Relaxed point defects in TiW3 (Fm-3m)

Each is one defect in a periodic cell, named by the atoms that it adds and removes. Nearby atoms may have rearranged, and its site needn't be the most stable one. Unless it was free, the lattice is the bulk crystal's, which may come from another functional.

One interstitial Be atom (BeTi16W48), relaxed in r2SCAN with the lattice free:
65
Lattice="-6.3877 6.3239 6.3239 -6.3877 -6.3239 6.3239 6.3877 -6.3239 6.3239" pbc="T T T"
W -1.588 -1.587 1.589
W -1.588 1.56 1.589
Ti 0.027 -3.155 3.163
W 3.176 -3.151 3.163
Ti -3.191 -0.013 3.163
W 0.009 -0.013 3.163
W -1.588 -1.587 4.737
W -1.588 1.56 4.737
W -1.526 -4.721 4.779
W 1.602 -4.743 4.757
W 4.72 -4.721 4.779
Ti 0.027 -6.337 6.346
W 3.176 -6.337 6.349
W -6.379 -3.174 6.327
Ti -3.183 -3.172 6.328
W 0.009 -3.177 6.323
Ti 3.205 -3.178 6.322
Ti -6.361 -0.013 6.304
W -3.212 -0.013 6.3
Ti -0.007 -0.013 6.345
W -6.379 3.147 6.327
Ti -3.183 3.146 6.328
W -1.588 -7.911 7.914
W -4.785 -4.771 7.894
W -1.588 -4.763 7.914
W 1.603 -4.745 7.92
W -7.914 -1.629 7.871
W -4.785 -1.607 7.893
W -1.668 -1.63 7.87
W -7.914 1.603 7.871
W -4.785 1.581 7.893
W -1.668 1.603 7.87
Ti -3.191 -6.337 9.487
W 0.009 -6.337 9.487
W -9.552 -3.166 9.487
Ti -6.361 -3.196 9.487
W -3.212 -3.2 9.487
Ti -0.007 -3.156 9.487
Ti -9.141 -0.013 9.487
W -6.307 -0.013 9.487
Ti -3.272 -0.013 9.487
W -0.444 -0.013 9.487
W -9.552 3.14 9.487
W -4.785 -7.904 11.079
W -1.588 -7.911 11.06
W 1.603 -7.93 11.053
W -4.785 -4.771 11.079
W -1.588 -4.763 11.06
W 1.603 -4.745 11.053
W -11.153 -1.597 11.07
W -7.914 -1.629 11.103
W -4.785 -1.607 11.081
W -1.668 -1.63 11.103
W -11.153 1.57 11.07
W -6.379 -3.173 12.647
Ti -3.183 -3.172 12.646
W -9.552 -0.013 12.64
Ti -0.007 -0.013 12.629
W -3.164 -6.337 12.658
W -4.766 -7.921 14.227
W -4.766 -4.754 14.227
W -11.173 -1.58 14.218
W -4.785 -1.606 14.244
Be -4.771 -6.337 15.811
Ti -6.395 -3.195 15.811
